Relaxed surfaces of SnSe (P213)

Miller indices refer to the conventional cell with roughly a = 12.1 Å. A slab's termination, or an adsorbate's site, needn't be the most stable one. Unless it was free, the lattice is the bulk crystal's, which may come from another functional.

A (110) slab (64 Se and 64 Sn atoms), relaxed in r2SCAN+rVV10 with the first 72 atoms held:
128
Lattice="12.1021 0 0 0 17.115 0 0 0 32.0406" pbc="T T F"
Sn 8.707 14.989 11.382
Sn 2.648 15.164 11.442
Sn 3.289 10.262 11.654
Se 12.07 11.601 11.707
Se 6.019 9.793 11.776
Sn 9.34 11.132 11.829
Sn 8.699 6.23 12.042
Sn 2.656 6.405 12.102
Sn 2.762 2.227 12.176
Se 5.39 5.986 12.199
Se 11.438 5.961 12.154
Se 0.032 2.105 12.646
Se 8.518 0 13.091
Sn 5.806 0.075 13.433
Se 8.448 3.823 13.401
Se 3.655 12.356 13.426
Sn 6.389 12.836 13.403
Sn 0.245 9.005 13.806
Sn 5.713 3.801 13.881
Sn 6.13 8.047 13.904
Se 9.635 9.347 13.881
Sn 0.314 13.28 13.881
Se 2.555 16.449 13.881
Sn 11.789 4.279 14.324
Se 2.411 4.771 14.328
Se 9.691 13.283 14.373
Sn 12.023 17.092 14.392
Se 3.496 8.558 14.547
Se 6.033 14.999 15.108
Se 0.664 11.109 15.563
Se 6.713 11.154 15.588
Sn 8.732 6.207 15.698
Sn 3.403 10.997 15.832
Sn 3.37 14.653 15.81
Sn 3.395 1.779 16.033
Se 6.069 5.506 16.043
Se 0.018 7.331 15.997
Sn 9.446 11.057 16.007
Sn 9.454 1.839 16.208
Sn 9.422 15.298 16.231
Sn 2.681 6.629 16.343
Se 0.661 1.682 16.453
Se 6.715 1.727 16.477
Se 12.085 14.953 16.933
Se 9.547 4.279 17.494
Sn 5.972 12.859 17.649
Se 8.462 8.066 17.713
Sn 5.737 8.558 17.716
Se 3.64 16.668 17.668
Sn 0.079 4.789 18.137
Se 3.584 3.489 18.16
Sn 6.296 3.831 18.234
Sn 11.764 9.035 18.16
Se 8.606 13.502 18.16
Sn 6.365 16.672 18.16
Sn 0.338 0 18.637
Se 9.706 0.48 18.615
Se 2.397 9.013 18.64
Sn 11.857 12.762 18.607
Se 2.467 12.836 18.95
Se 6.083 10.732 19.395
Se 11.441 6.85 19.842
Sn 8.707 6.431 19.939
Se 5.387 6.875 19.887
Sn 8.813 10.609 19.864
Sn 2.648 6.606 19.999
Sn 3.289 1.705 20.211
Se 6.019 1.235 20.334
Se 12.07 3.043 20.264
Sn 9.34 2.574 20.387
Sn 8.699 14.788 20.599
Sn 2.656 14.963 20.659
Sn 8.578 14.711 7.197
Sn 3.278 10.402 7.585
Se 5.989 14.159 7.588
Sn 9.37 10.399 7.652
Se 6.581 10.43 7.925
Se 0.491 10.466 8.006
Sn 9.352 6.986 8.081
Se 11.977 6.463 8.263
Se 9.596 12.786 8.904
Sn 5.729 16.686 8.964
Se 3.491 8.168 9.064
Se 8.489 16.61 9.169
Sn 0.286 12.93 9.335
Sn 6.136 8.281 9.49
Sn 5.764 4.708 9.673
Se 8.566 4.937 9.66
Se 3.556 12.134 9.684
Sn 6.282 12.505 9.705
Sn 11.852 4.345 9.984
Sn 0.453 8.615 9.967
Se 9.652 8.971 10.015
Se 2.378 0.428 10.111
Sn 11.747 0.635 10.179
Se 2.48 4.294 10.376
Se 6.01 2.259 10.748
Sn 8.667 2.056 11.27
Se 5.403 15.407 11.364
Se 11.436 15.428 11.407
Se 5.385 14.523 20.634
Se 11.454 14.544 20.677
Sn 2.616 10.78 20.77
Se 12.061 10.577 21.292
Se 8.531 8.542 21.665
Sn 5.696 12.201 21.862
Se 8.429 12.408 21.929
Se 3.601 3.865 22.026
Sn 6.504 4.221 22.074
Sn 5.8 8.492 22.056
Sn 0.231 0.331 22.336
Se 9.607 0.702 22.356
Se 2.515 7.9 22.381
Sn 11.815 8.128 22.368
Sn 0.085 4.556 22.55
Sn 6.337 17.021 22.706
Se 2.438 13.342 22.872
Se 9.542 4.668 22.977
Se 3.545 0.051 23.137
Sn 11.78 13.266 23.076
Se 5.925 6.373 23.777
Se 6.542 2.37 24.035
Sn 3.301 5.85 23.96
Se 0.53 2.406 24.116
Sn 3.318 2.437 24.389
Sn 9.329 2.434 24.456
Se 12.04 15.792 24.453
Sn 2.527 15.24 24.844

A (110) slab (64 Se and 64 Sn atoms), relaxed in r2SCAN+rVV10 with the first 66 atoms held:
128
Lattice="12.1021 0 0 0 17.115 0 0 0 31.3691" pbc="T T F"
Se 6.019 9.793 11.441
Se 12.07 11.601 11.371
Sn 9.34 11.132 11.493
Sn 8.699 6.23 11.706
Sn 2.762 2.227 11.84
Se 11.438 5.961 11.818
Sn 2.656 6.405 11.766
Se 5.39 5.986 11.863
Se 0.032 2.105 12.31
Se 8.518 0 12.755
Sn 5.806 0.075 13.098
Se 8.448 3.823 13.065
Se 3.655 12.356 13.09
Sn 6.389 12.836 13.067
Sn 5.713 3.801 13.545
Sn 0.245 9.005 13.471
Se 9.635 9.347 13.545
Sn 0.314 13.28 13.545
Se 2.555 16.449 13.545
Sn 6.13 8.047 13.568
Sn 11.789 4.279 13.989
Se 2.411 4.771 13.992
Se 9.691 13.283 14.037
Sn 12.023 17.092 14.056
Se 3.496 8.558 14.211
Se 6.033 14.999 14.772
Se 0.664 11.109 15.227
Se 6.713 11.154 15.252
Sn 8.732 6.207 15.362
Sn 3.403 10.997 15.497
Sn 3.37 14.653 15.474
Sn 3.395 1.779 15.698
Se 6.069 5.506 15.708
Se 0.018 7.331 15.662
Sn 9.446 11.057 15.672
Sn 9.454 1.839 15.872
Sn 9.422 15.298 15.895
Sn 2.681 6.629 16.007
Se 0.661 1.682 16.117
Se 6.715 1.727 16.142
Se 12.085 14.953 16.597
Se 9.547 4.279 17.158
Sn 5.972 12.859 17.313
Se 3.64 16.668 17.332
Se 8.462 8.066 17.377
Sn 5.737 8.558 17.38
Se 3.584 3.489 17.824
Sn 0.079 4.789 17.801
Sn 11.764 9.035 17.824
Se 8.606 13.502 17.824
Sn 6.365 16.672 17.824
Sn 6.296 3.831 17.899
Sn 0.338 0 18.302
Se 9.706 0.48 18.279
Se 2.397 9.013 18.304
Sn 11.857 12.762 18.272
Se 2.467 12.836 18.614
Se 6.083 10.732 19.059
Se 11.441 6.85 19.506
Sn 8.813 10.609 19.529
Sn 8.707 6.431 19.603
Se 5.387 6.875 19.551
Sn 2.648 6.606 19.663
Sn 3.289 1.705 19.876
Se 12.07 3.043 19.929
Se 6.019 1.235 19.998
Sn 3.294 10.236 7.174
Sn 9.46 10.389 7.313
Se 5.685 14.244 7.265
Se 6.643 10.397 7.524
Se 0.54 10.374 7.637
Sn 9.321 6.989 7.746
Se 11.957 6.445 7.921
Sn 3.25 14.293 8.186
Se 9.588 12.795 8.393
Sn 5.837 16.934 8.726
Se 3.544 8.12 8.765
Sn 0.105 12.832 8.932
Se 8.481 16.703 8.895
Sn 6.198 8.292 9.15
Sn 6.497 12.531 9.21
Sn 5.792 4.735 9.335
Se 8.575 4.92 9.329
Se 3.69 11.919 9.331
Sn 0.408 8.565 9.636
Sn 11.843 4.339 9.656
Se 9.668 8.93 9.715
Se 2.371 0.495 9.752
Sn 11.714 0.692 9.807
Se 2.477 4.304 10.047
Se 5.99 2.306 10.481
Sn 8.679 1.913 10.813
Sn 8.789 15.031 10.965
Se 5.355 15.465 11.014
Se 11.521 15.455 11.006
Sn 2.547 15.261 11.098
Sn 3.268 10.118 11.448
Sn 9.319 2.718 19.921
Sn 8.598 14.69 20.271
Se 5.47 14.496 20.364
Se 11.406 14.487 20.355
Sn 2.738 14.92 20.404
Sn 2.628 10.924 20.557
Se 12.041 10.53 20.889
Se 8.528 8.533 21.322
Sn 5.663 12.145 21.562
Se 8.422 12.342 21.617
Se 3.617 3.906 21.654
Sn 6.459 4.271 21.734
Sn 5.792 8.498 21.713
Se 9.741 0.917 22.038
Se 2.523 7.916 22.04
Sn 11.844 8.102 22.034
Sn 0.446 0.305 22.159
Sn 0.147 4.545 22.219
Sn 6.157 0.004 22.437
Se 2.43 13.248 22.474
Se 9.595 4.716 22.604
Sn 11.888 13.018 22.644
Se 3.537 0.041 22.976
Sn 9.301 15.658 23.183
Se 5.906 6.391 23.448
Sn 3.27 5.847 23.623
Se 6.591 2.462 23.733
Se 0.592 2.44 23.845
Sn 3.409 2.447 24.056
Se 11.736 15.707 24.104
Sn 9.345 2.6 24.195

A (100) slab (32 Se and 32 Sn atoms), relaxed in r2SCAN+rVV10 with the first 16 atoms held:
64
Lattice="12.1021 0 0 0 12.1021 0 0 0 27.7098" pbc="T T F"
Se 0.018 3.655 13.193
Se 6.083 8.462 13.191
Sn 5.737 5.737 13.541
Sn 11.764 6.389 13.517
Sn 8.813 8.707 13.61
Se 2.411 0.664 13.823
Sn 8.732 2.648 13.776
Se 8.448 11.441 13.837
Sn 2.681 3.403 13.934
Se 8.462 5.387 13.887
Se 2.397 6.713 13.872
Sn 2.762 9.446 14.1
Sn 11.789 0.314 14.168
Sn 5.713 11.764 14.193
Se 6.069 2.397 14.516
Se 0.032 9.691 14.519
Se 11.959 3.639 7.306
Sn 0.214 6.329 7.577
Sn 9.389 9.405 7.747
Sn 9.312 3.415 7.762
Se 9.673 6.637 7.983
Se 9.57 0.577 8.05
Se 12.011 9.639 8.42
Sn 0.048 0.26 8.7
Sn 0.252 3.327 10.088
Se 6.707 5.927 10.334
Se 0.705 6.047 10.323
Se 8.498 9.626 10.315
Se 9.677 3.603 10.448
Sn 5.923 8.49 10.439
Sn 8.704 0.259 10.666
Sn 9.315 6.31 10.703
Sn 2.652 0.253 11.144
Sn 11.766 9.214 11.13
Sn 3.247 6.35 11.243
Se 3.445 3.55 11.323
Se 5.362 0.034 11.415
Se 2.389 9.631 11.388
Se 11.376 11.983 11.392
Sn 6.003 2.684 11.681
Sn 12.054 3.367 16.029
Se 11.413 6.017 16.294
Se 5.325 6.17 16.318
Se 8.44 8.522 16.322
Se 9.496 2.501 16.387
Sn 9.298 11.804 16.467
Sn 8.703 5.798 16.566
Sn 5.715 8.939 16.58
Sn 2.653 5.792 17.044
Sn 3.264 11.843 17.007
Se 3.626 2.448 17.262
Sn 11.974 9.664 17.271
Se 6.756 0.004 17.387
Se 0.656 0.124 17.376
Se 2.447 8.527 17.394
Sn 6.303 2.724 17.622
Sn 6.1 5.791 19.01
Se 5.96 8.514 19.29
Se 3.519 5.474 19.659
Se 3.622 11.516 19.727
Sn 3.261 2.636 19.948
Sn 3.338 8.748 19.963
Sn 6.265 11.825 20.133
Se 5.908 2.412 20.404

A (201) slab (64 Se and 64 Sn atoms), relaxed in r2SCAN+rVV10 with the first 54 atoms held:
128
Lattice="12.1021 0 0 0 27.0612 0 0 0 26.0879" pbc="T T F"
Se 3.496 12.388 10.969
Se 11.441 1.619 11.12
Se 0.664 15.13 11.127
Se 6.713 15.181 11.136
Se 5.387 1.656 11.155
Se 0.032 5.665 11.207
Se 12.085 19.21 11.211
Sn 8.707 1.252 11.345
Sn 2.648 1.436 11.347
Se 8.448 7.535 11.379
Sn 3.403 15.109 11.418
Se 3.64 21.069 11.366
Sn 9.446 15.221 11.565
Sn 5.713 7.665 11.842
Sn 6.365 21.228 11.831
Se 2.411 8.726 11.959
Se 9.706 22.248 11.971
Sn 11.789 8.259 12.112
Sn 0.338 21.8 12.144
Se 8.518 3.809 12.295
Sn 5.806 3.988 12.596
Sn 5.972 17.45 12.552
Se 0.018 11.683 12.734
Se 12.07 25.202 12.725
Sn 8.732 10.522 12.804
Se 8.606 18.221 12.833
Sn 9.34 24.795 12.99
Sn 3.289 23.915 13.098
Se 2.555 3.428 13.254
Sn 2.681 11.127 13.284
Se 6.069 9.966 13.354
Se 6.019 23.508 13.363
Sn 12.023 4.199 13.536
Sn 11.857 17.66 13.492
Se 2.467 17.84 13.793
Sn 6.389 26.91 13.944
Sn 5.737 13.39 13.976
Se 8.462 12.923 14.129
Se 3.655 26.462 14.117
Sn 11.764 13.984 14.246
Sn 0.314 0.421 14.257
Sn 3.395 6.428 14.523
Se 9.691 0.58 14.722
Sn 9.454 6.54 14.67
Se 2.397 14.114 14.709
Sn 8.699 20.212 14.741
Sn 2.656 20.397 14.743
Se 6.033 2.439 14.877
Se 6.083 15.984 14.881
Se 11.438 19.993 14.933
Se 0.661 6.468 14.952
Se 6.715 6.519 14.961
Se 5.39 20.03 14.968
Se 9.547 9.261 15.119
Se 8.548 7.594 7.441
Sn 8.669 26.705 7.468
Sn 5.928 7.198 7.56
Se 6.083 26.254 8.032
Se 2.312 7.002 8.325
Sn 5.754 1.976 8.459
Sn 11.682 6.765 8.509
Sn 6.307 16.129 8.578
Se 8.492 2.088 8.735
Se 3.658 15.704 8.833
Se 2.367 3.169 9.237
Sn 3.381 22.726 9.201
Sn 11.749 3.444 9.306
Se 9.738 16.793 9.309
Sn 0.346 17.119 9.311
Se 6.191 18.765 9.283
Sn 9.418 22.654 9.295
Se 5.95 5.214 9.378
Sn 8.626 9.399 9.359
Sn 2.515 9.549 9.353
Se 5.337 9.225 9.523
Se 11.435 9.225 9.562
Se 6.665 22.805 9.606
Se 0.614 22.868 9.656
Se 9.659 25.372 9.653
Sn 8.621 5.237 9.881
Sn 0.322 25.619 10.049
Sn 12.094 12.588 10.111
Se 9.503 12.972 10.139
Sn 3.85 18.409 10.429
Sn 9.278 19.239 10.384
Sn 3.009 5.498 10.497
Se 3.659 25.023 10.633
Sn 6.408 25.345 10.585
Sn 6.04 11.554 10.985
Sn 9.015 16.13 15.549
Sn 0.337 23.348 15.513
Se 9.693 23.724 15.478
Sn 3.397 2.236 15.562
Sn 9.765 3.151 15.565
Sn 0.302 9.964 15.761
Sn 6.38 23.087 16.029
Se 3.572 8.669 16.107
Sn 2.574 16.436 16.186
Se 3.599 23.325 16.423
Sn 6.294 8.8 16.469
Se 5.348 12.411 16.527
Se 0.605 25.904 16.478
Se 6.652 25.854 16.453
Se 11.364 12.499 16.558
Sn 8.554 12.143 16.731
Sn 2.548 12.28 16.709
Se 12.051 2.946 16.796
Se 3.699 4.83 16.776
Se 12.04 16.472 16.754
Sn 5.702 18.215 16.788
Se 8.423 18.458 16.835
Sn 3.352 26.013 16.805
Sn 9.395 25.986 16.93
Sn 6.487 4.958 17.198
Se 9.66 6.115 17.39
Se 2.443 19.56 17.361
Sn 0.265 5.54 17.517
Sn 5.529 14.877 17.585
Sn 11.804 19.627 17.623
Se 8.298 14.646 17.755
Sn 9.592 8.801 17.934
Se 0.024 22.448 18.058
Se 0.098 8.997 18.178
Sn 3.351 7.162 18.358
Sn 11.967 14.458 18.554
Sn 2.603 22.002 18.623
Se 6.027 7.194 18.74
Se 2.482 13.96 18.702

A (210) slab (64 Se and 64 Sn atoms), relaxed in r2SCAN+rVV10 with the first 60 atoms held:
128
Lattice="12.1021 0 0 0 27.0612 0 0 0 27.531" pbc="T T F"
Sn 2.681 12.275 11.432
Sn 0.338 5.261 11.513
Sn 2.762 25.654 11.499
Se 9.706 5.724 11.643
Se 9.691 19.211 11.667
Se 8.518 23.252 11.663
Se 9.547 9.682 11.781
Se 0.032 25.389 11.906
Sn 5.806 23.214 12.011
Se 0.664 16.772 12.109
Se 6.713 16.807 12.147
Se 3.584 8.722 12.163
Se 2.555 22.371 12.202
Sn 6.296 9.023 12.342
Sn 3.403 16.581 12.329
Sn 9.446 16.582 12.514
Sn 8.699 2.433 12.638
Sn 0.079 9.963 12.552
Se 11.438 2.142 12.659
Se 5.39 2.151 12.709
Sn 2.656 2.58 12.75
Se 6.033 20.606 12.907
Sn 12.023 22.819 12.89
Se 8.462 13.205 13.186
Se 8.448 26.781 13.166
Sn 5.737 13.671 13.345
Se 6.019 5.897 13.513
Sn 3.289 6.381 13.545
Sn 3.37 20.056 13.463
Sn 5.713 26.608 13.614
Sn 11.764 13.984 13.917
Sn 9.34 7.15 13.986
Se 12.07 7.634 14.018
Sn 9.422 20.535 14.068
Sn 11.789 26.921 14.186
Se 2.411 0.325 14.345
Se 2.397 13.811 14.365
Sn 5.972 17.773 14.641
Se 12.085 19.986 14.624
Sn 8.707 10.951 14.781
Se 11.441 11.379 14.821
Sn 2.648 11.098 14.893
Se 5.387 11.389 14.872
Sn 6.13 3.567 14.979
Sn 3.395 24.009 15.017
Sn 0.245 4.507 15.189
Sn 9.454 24.011 15.202
Se 8.606 18.221 15.329
Se 9.635 4.808 15.368
Se 0.661 23.785 15.384
Se 6.715 23.819 15.422
Sn 11.857 17.377 15.52
Se 6.083 15.202 15.625
Se 3.496 3.849 15.75
Se 3.655 7.807 15.888
Se 2.467 17.34 15.868
Se 3.64 21.381 15.864
Sn 6.389 8.269 16.018
Sn 8.813 14.938 16.032
Sn 8.732 1.255 16.099
Sn 0.589 21.009 7.697
Se 8.395 24.108 7.87
Sn 5.768 24.614 7.987
Se 0.064 18.58 8.633
Se 2.38 24.57 8.935
Sn 9.424 18.223 9.048
Se 11.925 3.829 9.123
Sn 11.759 24.993 9.143
Sn 9.311 4.441 9.171
Sn 8.649 21.889 9.323
Se 5.372 22.248 9.41
Sn 2.735 21.997 9.578
Se 11.387 22.309 9.649
Sn 3.146 7.684 9.69
Sn 9.56 7.816 9.816
Sn 0.578 15.243 9.847
Sn 5.75 1.995 9.954
Se 8.53 1.974 9.952
Se 6.664 7.666 9.996
Se 9.72 15.755 9.964
Sn 11.829 1.316 10.11
Se 6.049 26.197 10.24
Se 0.472 7.696 10.335
Se 2.462 1.097 10.438
Se 3.445 14.613 10.442
Se 3.491 5.124 10.478
Se 3.585 18.639 10.525
Sn 8.725 25.72 10.467
Sn 6.224 19.051 10.648
Sn 8.455 12.066 10.685
Sn 6.126 5.215 10.886
Se 5.891 11.391 11.028
Se 12.079 13.01 11.312
Sn 0.416 19.326 11.263
Se 6.028 0.521 16.219
Sn 6.467 21.265 16.268
Se 11.942 2.139 16.503
Sn 0.074 8.316 16.645
Sn 2.404 1.465 16.846
Sn 0.173 21.541 16.883
Se 9.637 21.953 17.006
Se 9.542 8.407 17.053
Se 8.513 12.433 17.093
Sn 2.674 14.872 17.064
Se 9.496 25.979 17.089
Se 6.523 5.835 17.196
Se 12.1 14.394 17.291
Sn 5.778 12.215 17.421
Se 0.613 5.865 17.535
Sn 11.801 11.536 17.576
Se 2.479 11.557 17.579
Se 3.669 24.837 17.567
Sn 3.509 5.715 17.715
Sn 6.629 25.349 17.684
Sn 9.197 5.847 17.841
Se 5.336 18.283 17.882
Sn 8.786 18.595 17.953
Se 11.423 18.343 18.121
Sn 2.598 18.703 18.208
Sn 3.26 9.09 18.36
Se 5.874 9.702 18.408
Sn 5.708 15.599 18.388
Sn 3.373 22.369 18.483
Se 8.431 16.021 18.596
Se 6.115 22.011 18.898
Sn 11.819 15.978 19.544
Se 2.344 16.483 19.661
Sn 6.64 19.583 19.834
